Relaxed surfaces of HgNb7S16 (P2/c)

Miller indices refer to the conventional cell with roughly a = 13.6 Å, b = 5.8 Å, c = 12.2 Å, beta = 92.8°. A slab's termination, or an adsorbate's site, needn't be the most stable one. Unless it was free, the lattice is the bulk crystal's, which may come from another functional.

A (102) slab (4 Hg, 28 Nb and 64 S atoms), relaxed in r2SCAN+rVV10 with the first 42 atoms held:
96
Lattice="5.8514 0 0 0 30.0912 0 0 0 28.5456" pbc="T T F"
S 4.893 7.553 12.233
S 4.873 14.869 12.21
S 0.959 22.599 12.233
S 0.978 29.915 12.21
Nb 2.939 11.179 12.296
Nb 2.912 26.224 12.296
S 2.27 5.823 12.822
S 3.581 20.868 12.822
S 1.963 13.367 12.945
S 3.888 28.412 12.945
Nb 5.825 9.722 13.062
Nb 0.026 24.768 13.062
S 4.829 3.871 13.422
S 1.022 18.917 13.422
Nb 3.053 8.17 13.717
S 4.874 11.918 13.674
Nb 2.799 23.216 13.717
S 0.977 26.963 13.674
S 1.954 2.617 14.119
S 3.897 17.663 14.119
Hg 0.121 6.458 14.273
Hg 5.73 21.504 14.273
S 1.954 10.299 14.426
S 3.897 25.344 14.426
Nb 3.053 4.746 14.829
Nb 2.799 19.791 14.829
S 4.874 0.998 14.872
S 0.977 16.044 14.872
S 4.829 9.045 15.124
S 1.022 24.09 15.124
Nb 5.825 3.194 15.484
Nb 0.026 18.239 15.484
S 3.888 14.595 15.601
S 1.963 29.64 15.601
S 2.27 7.093 15.723
S 3.581 22.139 15.723
Nb 2.939 1.737 16.25
Nb 2.912 16.783 16.25
S 4.893 5.363 16.312
S 0.978 13.092 16.335
S 0.959 20.409 16.312
S 4.873 28.138 16.335
S 4.887 16.46 7.91
S 1.181 1.514 8.003
S 2.385 19.122 8.334
S 1.895 15.048 8.644
S 3.93 30.023 8.74
S 4.735 3.255 9.014
Nb 3.123 17.064 9.228
S 4.875 13.479 9.423
S 0.949 28.641 9.434
Nb 2.93 2.05 9.51
Hg 0.51 18.873 9.723
Nb 0.002 0.798 10.089
Nb 5.768 15.654 10.081
S 1.961 12.01 10.17
S 3.898 27.025 10.162
Nb 2.939 14.206 10.806
Nb 2.925 29.197 10.839
S 1.184 2.838 10.924
S 4.875 10.508 10.901
S 0.978 25.567 10.895
S 4.678 17.822 11
S 1.936 16.418 11.373
S 3.928 1.231 11.594
Nb 5.849 12.699 11.557
Nb 5.845 27.75 11.551
S 1.932 8.979 11.659
S 3.918 24.023 11.656
S 1.934 3.938 16.889
S 3.919 18.983 16.887
Nb 0.007 0.211 16.995
Nb 0.002 15.262 16.989
S 1.923 26.731 16.951
S 3.915 11.544 17.171
S 1.174 10.141 17.544
S 0.977 17.453 17.644
S 4.666 25.123 17.623
S 4.873 2.394 17.651
Nb 2.913 13.756 17.74
Nb 2.926 28.856 17.707
S 1.953 0.936 18.383
S 3.89 15.951 18.376
Nb 0.083 12.307 18.464
Nb 5.85 27.163 18.456
Hg 5.34 9.086 18.817
Nb 2.919 25.914 19.036
S 0.976 14.482 19.122
S 4.902 29.412 19.112
Nb 2.728 10.896 19.316
S 1.114 24.709 19.533
S 1.92 28.031 19.806
S 3.956 12.913 19.901
S 3.465 8.836 20.205
S 4.669 26.448 20.543
S 0.964 11.499 20.635

A (10-2) slab (4 Hg, 28 Nb and 64 S atoms), relaxed in r2SCAN+rVV10 with the first 30 atoms held:
96
Lattice="5.8514 0 0 0 29.3687 0 0 0 27.0357" pbc="T T F"
Nb 0.026 10.452 11.918
Nb 5.825 25.136 11.918
S 3.581 14.19 12.072
S 2.27 28.874 12.072
S 3.888 6.771 12.17
S 1.963 21.455 12.17
Nb 2.799 11.98 12.625
Nb 3.053 26.665 12.625
S 0.978 8.325 12.788
S 4.873 23.01 12.788
S 4.893 1.105 12.956
S 0.959 15.789 12.956
S 3.919 9.915 13.402
S 1.932 24.599 13.402
Hg 5.73 13.544 13.518
Hg 0.121 28.228 13.518
S 1.932 2.488 13.634
S 3.919 17.173 13.634
S 0.959 11.298 14.08
S 4.893 25.983 14.08
S 4.873 4.078 14.248
S 0.978 18.762 14.248
Nb 3.053 0.423 14.41
Nb 2.799 15.107 14.41
S 1.963 5.632 14.865
S 3.888 20.317 14.865
S 3.581 12.898 14.964
S 2.27 27.582 14.964
Nb 5.825 1.952 15.118
Nb 0.026 16.636 15.118
S 1.152 3.341 7.33
S 4.682 18.162 7.273
Hg 0.451 16.46 7.566
S 3.9 4.935 8.033
S 1.941 19.4 8.063
S 4.683 1.61 8.422
S 2.315 15.272 8.355
S 0.942 6.314 8.66
S 4.871 21.081 8.666
Nb 2.89 2.849 8.865
Nb 3.116 17.384 9.047
S 3.903 7.958 9.293
S 1.96 22.588 9.296
Nb 5.822 4.109 9.399
Nb 5.778 18.977 9.511
S 0.982 9.408 9.88
S 4.87 24.107 9.881
Nb 2.912 5.838 10.109
Nb 2.944 20.457 10.115
S 1.141 2.116 10.301
S 4.89 16.835 10.371
S 3.903 11.076 10.565
S 1.954 25.748 10.569
Nb 5.842 7.317 10.731
Nb 0.001 22.014 10.733
S 3.896 3.737 10.932
S 1.897 18.308 10.921
S 1.026 12.418 11.001
S 4.825 27.103 11.005
Nb 2.919 8.907 11.362
Nb 2.937 23.577 11.353
S 0.943 5.162 11.481
S 4.879 19.919 11.568
S 0.972 21.853 15.467
S 4.909 7.242 15.555
Nb 2.933 3.497 15.673
Nb 2.914 18.195 15.683
S 1.027 14.669 16.03
S 4.826 29.354 16.035
S 1.956 8.667 16.104
S 3.955 23.464 16.114
Nb 0.009 5.086 16.305
Nb 5.85 19.758 16.302
S 1.949 1.328 16.471
S 3.897 16.024 16.467
S 4.71 10.288 16.736
S 0.962 24.937 16.663
Nb 2.94 6.565 16.927
Nb 2.907 21.315 16.921
S 4.869 2.995 17.156
S 0.981 17.665 17.155
Nb 0.073 22.795 17.525
Nb 0.029 8.295 17.638
S 1.948 4.446 17.742
S 3.892 19.184 17.74
Nb 2.735 24.389 17.988
Nb 2.963 9.553 18.172
S 4.909 6.088 18.375
S 0.98 20.691 18.37
S 1.172 10.792 18.623
S 3.537 26.5 18.678
S 1.952 7.468 19.003
S 3.909 22.373 18.972
Hg 5.4 25.312 19.469
S 4.7 9.059 19.707
S 1.169 23.61 19.762
